Relaxed structures: Pm-3m Ni3Si(111) on Fm-3m Cu(100)

3 cells of Ni3Si(111) on 10 of Cu(100), with [10-1] along [011]; the film is strained by +3.2% and −0.7% in the plane and −0.6% along its normal. The learned potential PET-MAD placed the film on the substrate, for up to three pairs of terminations. DFT then relaxed up to 6 Å on each side of the interface, with the rest of the substrate held and the rest of the film rigid, and the same atoms of each slab alone.

The interface (70 Cu, 54 Ni and 18 Si atoms), relaxed in r2SCAN+rVV10:
142
Lattice="-5.0479 0 0 -2.5239 -12.6197 0 0 0 35.84" pbc="T T F"
Cu -5.048 -10.097 6.699
Cu -2.524 -10.097 6.699
Cu -5.048 -7.573 6.699
Cu -2.524 -7.573 6.699
Cu -5.048 -5.049 6.699
Cu -2.524 -5.049 6.699
Cu -5.048 -2.525 6.699
Cu -2.524 -2.525 6.699
Cu -2.524 -0.001 6.699
Cu 0 -0.001 6.699
Cu -6.311 -11.359 8.417
Cu -3.787 -11.359 8.417
Cu -6.311 -8.835 8.417
Cu -3.787 -8.835 8.417
Cu -3.787 -6.311 8.417
Cu -1.263 -6.311 8.417
Cu -3.787 -3.787 8.417
Cu -1.263 -3.787 8.417
Cu -3.787 -1.263 8.417
Cu -1.263 -1.263 8.417
Cu -5.047 -10.095 10.195
Cu -2.523 -10.095 10.195
Cu -5.047 -7.571 10.195
Cu -2.523 -7.571 10.195
Cu -5.047 -5.047 10.195
Cu -2.523 -5.047 10.195
Cu -5.047 -2.523 10.195
Cu -2.523 -2.523 10.195
Cu -5.047 0.001 10.195
Cu -2.523 0.001 10.195
Cu -6.31 -11.358 11.949
Cu -3.786 -11.358 11.949
Cu -6.31 -8.834 11.949
Cu -3.786 -8.834 11.949
Cu -3.786 -6.31 11.949
Cu -1.262 -6.31 11.949
Cu -3.786 -3.786 11.949
Cu -1.262 -3.786 11.949
Cu -3.786 -1.262 11.949
Cu -1.262 -1.262 11.949
Cu -7.561 -12.618 13.729
Cu -5.045 -10.096 13.72
Cu -2.518 -10.102 13.717
Cu -5.04 -7.566 13.725
Cu -2.521 -7.569 13.72
Cu -5.04 -5.052 13.714
Cu -2.517 -5.046 13.717
Cu -5.063 -2.52 13.719
Cu -2.532 -2.523 13.714
Cu -2.518 -0.001 13.724
Cu -6.255 -11.353 15.507
Cu -3.748 -11.363 15.494
Cu -6.338 -8.827 15.48
Cu -3.809 -8.838 15.479
Cu -6.272 -6.299 15.494
Cu -3.729 -6.305 15.507
Cu -3.805 -3.78 15.47
Cu -1.28 -3.779 15.483
Cu -3.803 -1.276 15.493
Cu -1.285 -1.269 15.505
Cu -2.557 -10.066 17.212
Cu -5.085 -7.591 17.203
Cu -5.088 -10.062 17.314
Cu -2.577 -7.585 17.328
Cu -4.855 -5.032 17.269
Cu -2.332 -5.025 17.296
Cu -4.87 -0.005 17.265
Cu -2.351 -0.002 17.299
Cu -3.153 -2.555 17.448
Cu -0.627 -2.544 17.462
Ni -3.562 -8.954 19.198
Ni -6.079 -8.698 19.185
Ni -7.047 -10.986 19.3
Ni -4.52 -6.673 19.302
Ni -5.949 -4.606 19.337
Ni -3.435 -4.483 19.34
Ni -3.453 -0.534 19.334
Ni -0.907 -0.401 19.347
Si -4.629 -11.013 19.413
Si -2.106 -6.603 19.413
Si -4.627 -2.498 19.539
Ni -2.021 -2.507 19.494
Si -4.657 -8.135 21.212
Ni -2.229 -8.126 21.234
Si -7.161 -12.337 21.293
Ni -4.717 -12.336 21.318
Ni -3.345 -10.277 21.279
Ni -5.886 -10.145 21.277
Ni -5.872 -6.071 21.303
Ni -3.375 -5.96 21.335
Si -2.12 -3.94 21.347
Ni -4.712 -3.927 21.358
Ni -3.354 -1.843 21.399
Ni -0.837 -1.74 21.418
Ni -5.923 -7.513 23.245
Ni -3.389 -11.692 23.271
Ni -5.928 -11.627 23.281
Ni -4.611 -9.566 23.273
Si -2.137 -9.557 23.294
Ni -3.403 -7.448 23.271
Si -4.656 -5.371 23.332
Ni -2.083 -5.372 23.302
Ni -3.389 -3.295 23.306
Ni -0.873 -3.235 23.319
Ni -4.608 -1.145 23.338
Si -2.131 -1.137 23.353
Ni -7.169 -10.99 25.281
Si -4.643 -10.989 25.268
Ni -5.906 -8.885 25.281
Ni -3.385 -8.885 25.279
Ni -4.646 -6.783 25.281
Si -2.119 -6.782 25.268
Ni -5.909 -4.678 25.279
Ni -3.382 -4.679 25.281
Si -4.643 -2.576 25.268
Ni -2.122 -2.577 25.281
Ni -3.385 -0.472 25.279
Ni -0.858 -0.472 25.281
Ni -4.647 -12.41 27.238
Ni -5.908 -10.31 27.238
Ni -3.388 -10.311 27.234
Ni -2.123 -8.204 27.238
Ni -5.912 -6.104 27.234
Ni -3.384 -6.104 27.238
Ni -4.647 -3.997 27.238
Ni -3.388 -1.897 27.234
Ni -0.86 -1.897 27.238
Si -7.164 -12.414 27.272
Si -4.64 -8.207 27.272
Si -2.116 -4.001 27.272
Ni -5.925 -11.747 29.201
Ni -3.357 -11.746 29.195
Ni -4.645 -9.621 29.196
Si -2.124 -9.629 29.186
Ni -5.881 -7.54 29.195
Ni -3.401 -7.541 29.201
Si -4.648 -5.423 29.186
Ni -2.121 -5.415 29.196
Ni -3.357 -3.333 29.195
Ni -0.877 -3.334 29.201
Ni -4.645 -1.208 29.196
Si -2.124 -1.216 29.186

The strained slab of Pm-3m Ni3Si(111) alone (54 Ni and 18 Si atoms), relaxed in r2SCAN+rVV10:
72
Lattice="-5.0479 0 0 -2.5239 -12.6197 0 0 0 23.04" pbc="T T F"
Ni -7.169 -10.898 6.596
Si -4.644 -10.895 6.594
Ni -5.886 -8.781 6.598
Ni -3.399 -8.78 6.596
Ni -4.645 -6.692 6.596
Si -2.12 -6.688 6.594
Ni -5.923 -4.573 6.596
Ni -3.362 -4.575 6.598
Si -4.644 -2.482 6.594
Ni -2.121 -2.485 6.596
Ni -3.399 -0.367 6.596
Ni -0.838 -0.368 6.598
Si -7.166 -12.333 8.53
Si -4.643 -8.126 8.53
Si -2.119 -3.92 8.53
Ni -4.644 -12.336 8.556
Ni -5.912 -10.227 8.557
Ni -3.377 -10.226 8.556
Ni -2.12 -8.13 8.556
Ni -5.901 -6.019 8.556
Ni -3.388 -6.02 8.557
Ni -4.644 -3.923 8.556
Ni -3.377 -1.813 8.556
Ni -0.864 -1.814 8.557
Ni -5.91 -11.657 10.524
Ni -3.379 -11.657 10.523
Ni -4.645 -9.55 10.523
Si -2.12 -9.55 10.54
Ni -5.903 -7.45 10.523
Ni -3.386 -7.451 10.524
Si -4.644 -5.344 10.54
Ni -2.121 -5.343 10.523
Ni -3.379 -3.244 10.523
Ni -0.862 -3.244 10.524
Ni -4.645 -1.137 10.523
Si -2.12 -1.137 10.54
Ni -7.169 -10.981 12.508
Si -4.642 -10.98 12.495
Ni -5.905 -8.876 12.508
Ni -3.385 -8.876 12.506
Ni -4.645 -6.774 12.508
Si -2.118 -6.773 12.495
Ni -5.908 -4.669 12.506
Ni -3.381 -4.67 12.508
Si -4.642 -2.567 12.495
Ni -2.121 -2.568 12.508
Ni -3.385 -0.463 12.506
Ni -0.858 -0.463 12.508
Si -7.163 -12.405 14.499
Ni -4.647 -12.401 14.465
Ni -5.907 -10.301 14.465
Ni -3.387 -10.301 14.461
Si -4.639 -8.198 14.499
Ni -2.123 -8.194 14.465
Ni -5.911 -6.095 14.461
Ni -3.384 -6.094 14.465
Ni -4.647 -3.988 14.465
Si -2.115 -3.991 14.499
Ni -3.387 -1.888 14.461
Ni -0.86 -1.888 14.465
Ni -5.925 -11.738 16.428
Ni -3.356 -11.737 16.422
Ni -4.645 -9.612 16.423
Si -2.123 -9.62 16.413
Ni -5.88 -7.531 16.422
Ni -3.401 -7.532 16.428
Si -4.647 -5.414 16.413
Ni -2.121 -5.406 16.423
Ni -3.356 -3.324 16.422
Ni -0.877 -3.325 16.428
Ni -4.645 -1.199 16.423
Si -2.123 -1.207 16.413
